Relaxed structures: InNbO4

Biaxial strain was applied to InNbO4 in the (001) plane. Positive strain is tensile. Indices refer to the conventional cell of the ordered crystal (Pnc2). The atoms and the rest of the lattice relaxed, so that the only stress is the imposed one.

InNbO4 (Pnc2), relaxed in r2SCAN+D3(BJ) (our DFT code):
{"group": "Pnc2", "cell": {"a": 5.186, "b": 4.823, "c": 5.782}, "sites": [["In", "2a", 0, 0, 0.9874], ["Nb", "2b", 0.5, 0, 0.362], ["O", "4c", 0.195, 0.2103, 0.275], ["O", "4c", 0.3425, 0.7426, 0.5595]]}

InNbO4 (Pnc2), relaxed in rMS-RPBEl (VASP):
{"group": "Pnc2", "cell": {"a": 5.234, "b": 4.871, "c": 5.9}, "sites": [["In", "2a", 0, 0, 0.9895], ["Nb", "2b", 0.5, 0, 0.3643], ["O", "4c", 0.1963, 0.2076, 0.2765], ["O", "4c", 0.3441, 0.7444, 0.5557]]}

InNbO4 (Pnc2), -2.4% biaxial strain in the (001) plane, relaxed in r2SCAN (our DFT code):
{"group": "Pnc2", "cell": {"a": 5.075, "b": 4.715, "c": 5.971}, "sites": [["In", "2a", 0, 0, 0.9908], ["Nb", "2b", 0.5, 0, 0.3606], ["O", "4c", 0.1919, 0.2141, 0.274], ["O", "4c", 0.3447, 0.7443, 0.5595]]}

InNbO4 (Pnc2), -2.4% biaxial strain in the (001) plane, relaxed in PBEsol (our DFT code):
{"group": "Pnc2", "cell": {"a": 5.075, "b": 4.702, "c": 5.959}, "sites": [["In", "2a", 0, 0, 0.9904], ["Nb", "2b", 0.5, 0, 0.3597], ["O", "4c", 0.1919, 0.214, 0.2736], ["O", "4c", 0.3463, 0.7436, 0.5605]]}

InNbO4 (Pnc2), -2.4% biaxial strain in the (001) plane, relaxed in r2SCAN+D3(BJ) (our DFT code):
{"group": "Pnc2", "cell": {"a": 5.061, "b": 4.707, "c": 5.946}, "sites": [["In", "2a", 0, 0, 0.9898], ["Nb", "2b", 0.5, 0, 0.3608], ["O", "4c", 0.1921, 0.2146, 0.2731], ["O", "4c", 0.344, 0.7445, 0.5607]]}

InNbO4 (Pnc2), -2.4% biaxial strain in the (001) plane, relaxed in rMS-RPBEl (VASP):
{"group": "Pnc2", "cell": {"a": 5.108, "b": 4.754, "c": 6.073}, "sites": [["In", "2a", 0, 0, 0.9934], ["Nb", "2b", 0.5, 0, 0.3629], ["O", "4c", 0.1935, 0.2126, 0.275], ["O", "4c", 0.3457, 0.7457, 0.556]]}

InNbO4 (Pnc2), -1.2% biaxial strain in the (001) plane, relaxed in r2SCAN (our DFT code):
{"group": "Pnc2", "cell": {"a": 5.138, "b": 4.773, "c": 5.886}, "sites": [["In", "2a", 0, 0, 0.9895], ["Nb", "2b", 0.5, 0, 0.3612], ["O", "4c", 0.1935, 0.2119, 0.2748], ["O", "4c", 0.3438, 0.7433, 0.559]]}

InNbO4 (Pnc2), -1.2% biaxial strain in the (001) plane, relaxed in PBEsol (our DFT code):
{"group": "Pnc2", "cell": {"a": 5.138, "b": 4.759, "c": 5.873}, "sites": [["In", "2a", 0, 0, 0.9892], ["Nb", "2b", 0.5, 0, 0.3602], ["O", "4c", 0.1934, 0.2117, 0.2745], ["O", "4c", 0.3455, 0.7425, 0.5599]]}

InNbO4 (Pnc2), -1.2% biaxial strain in the (001) plane, relaxed in r2SCAN+D3(BJ) (our DFT code):
{"group": "Pnc2", "cell": {"a": 5.124, "b": 4.765, "c": 5.861}, "sites": [["In", "2a", 0, 0, 0.9884], ["Nb", "2b", 0.5, 0, 0.3616], ["O", "4c", 0.1937, 0.2125, 0.2739], ["O", "4c", 0.343, 0.7436, 0.5603]]}

InNbO4 (Pnc2), -1.2% biaxial strain in the (001) plane, relaxed in rMS-RPBEl (VASP):
{"group": "Pnc2", "cell": {"a": 5.171, "b": 4.813, "c": 5.98}, "sites": [["In", "2a", 0, 0, 0.9908], ["Nb", "2b", 0.5, 0, 0.3638], ["O", "4c", 0.1951, 0.21, 0.2756], ["O", "4c", 0.3446, 0.745, 0.5562]]}

InNbO4 (Pnc2), +1.2% biaxial strain in the (001) plane, relaxed in r2SCAN (our DFT code):
{"group": "Pnc2", "cell": {"a": 5.262, "b": 4.889, "c": 5.735}, "sites": [["In", "2a", 0, 0, 0.9882], ["Nb", "2b", 0.5, 0, 0.3615], ["O", "4c", 0.1956, 0.2074, 0.2773], ["O", "4c", 0.3435, 0.7415, 0.557]]}

InNbO4 (Pnc2), +1.2% biaxial strain in the (001) plane, relaxed in PBEsol (our DFT code):
{"group": "Pnc2", "cell": {"a": 5.262, "b": 4.875, "c": 5.721}, "sites": [["In", "2a", 0, 0, 0.988], ["Nb", "2b", 0.5, 0, 0.3602], ["O", "4c", 0.1954, 0.2072, 0.2773], ["O", "4c", 0.3454, 0.7404, 0.5577]]}

InNbO4 (Pnc2), +1.2% biaxial strain in the (001) plane, relaxed in r2SCAN+D3(BJ) (our DFT code):
{"group": "Pnc2", "cell": {"a": 5.248, "b": 4.881, "c": 5.71}, "sites": [["In", "2a", 0, 0, 0.9869], ["Nb", "2b", 0.5, 0, 0.362], ["O", "4c", 0.196, 0.208, 0.2764], ["O", "4c", 0.3425, 0.7417, 0.5583]]}

InNbO4 (Pnc2), +1.2% biaxial strain in the (001) plane, relaxed in rMS-RPBEl (VASP):
{"group": "Pnc2", "cell": {"a": 5.296, "b": 4.929, "c": 5.83}, "sites": [["In", "2a", 0, 0, 0.9895], ["Nb", "2b", 0.5, 0, 0.3641], ["O", "4c", 0.1971, 0.2054, 0.2778], ["O", "4c", 0.3444, 0.7439, 0.5546]]}

InNbO4 (Pnc2), +2.4% biaxial strain in the (001) plane, relaxed in r2SCAN (our DFT code):
{"group": "Pnc2", "cell": {"a": 5.325, "b": 4.947, "c": 5.669}, "sites": [["In", "2a", 0, 0, 0.9881], ["Nb", "2b", 0.5, 0, 0.361], ["O", "4c", 0.1962, 0.205, 0.279], ["O", "4c", 0.3442, 0.7407, 0.5556]]}

InNbO4 (Pnc2), +2.4% biaxial strain in the (001) plane, relaxed in PBEsol (our DFT code):
{"group": "Pnc2", "cell": {"a": 5.325, "b": 4.933, "c": 5.653}, "sites": [["In", "2a", 0, 0, 0.988], ["Nb", "2b", 0.5, 0, 0.3595], ["O", "4c", 0.196, 0.2047, 0.2792], ["O", "4c", 0.3462, 0.7394, 0.5561]]}

InNbO4 (Pnc2), +2.4% biaxial strain in the (001) plane, relaxed in r2SCAN+D3(BJ) (our DFT code):
{"group": "Pnc2", "cell": {"a": 5.31, "b": 4.939, "c": 5.644}, "sites": [["In", "2a", 0, 0, 0.9868], ["Nb", "2b", 0.5, 0, 0.3616], ["O", "4c", 0.1966, 0.2057, 0.278], ["O", "4c", 0.3431, 0.7409, 0.5569]]}

InNbO4 (Pnc2), +2.4% biaxial strain in the (001) plane, relaxed in rMS-RPBEl (VASP):
{"group": "Pnc2", "cell": {"a": 5.359, "b": 4.988, "c": 5.764}, "sites": [["In", "2a", 0, 0, 0.9897], ["Nb", "2b", 0.5, 0, 0.3636], ["O", "4c", 0.1977, 0.2031, 0.2793], ["O", "4c", 0.3451, 0.7434, 0.5533]]}

InNbO4 (Pnc2), +2.4% biaxial strain in the (001) plane, other dimensions held, relaxed in r2SCAN (our DFT code):
{"group": "Pnc2", "cell": {"a": 5.325, "b": 4.947, "c": 5.808}, "sites": [["In", "2a", 0, 0, 0.9923], ["Nb", "2b", 0.5, 0, 0.3604], ["O", "4c", 0.1951, 0.2043, 0.2805], ["O", "4c", 0.3463, 0.7413, 0.5523]]}

InNbO4 (Pnc2), +2.4% biaxial strain in the (001) plane, other dimensions held, relaxed in PBEsol (our DFT code):
{"group": "Pnc2", "cell": {"a": 5.325, "b": 4.933, "c": 5.793}, "sites": [["In", "2a", 0, 0, 0.9922], ["Nb", "2b", 0.5, 0, 0.3588], ["O", "4c", 0.1948, 0.2038, 0.2808], ["O", "4c", 0.3486, 0.7402, 0.5529]]}

InNbO4 (Pnc2), +2.4% biaxial strain in the (001) plane, other dimensions held, relaxed in r2SCAN+D3(BJ) (our DFT code):
{"group": "Pnc2", "cell": {"a": 5.31, "b": 4.939, "c": 5.782}, "sites": [["In", "2a", 0, 0, 0.9911], ["Nb", "2b", 0.5, 0, 0.3607], ["O", "4c", 0.1952, 0.2049, 0.2798], ["O", "4c", 0.3456, 0.7413, 0.5535]]}

InNbO4 (Pnc2), +2.4% biaxial strain in the (001) plane, other dimensions held, relaxed in rMS-RPBEl (VASP):
{"group": "Pnc2", "cell": {"a": 5.359, "b": 4.988, "c": 5.9}, "sites": [["In", "2a", 0, 0, 0.994], ["Nb", "2b", 0.5, 0, 0.3634], ["O", "4c", 0.1971, 0.2027, 0.2805], ["O", "4c", 0.3466, 0.7443, 0.55]]}
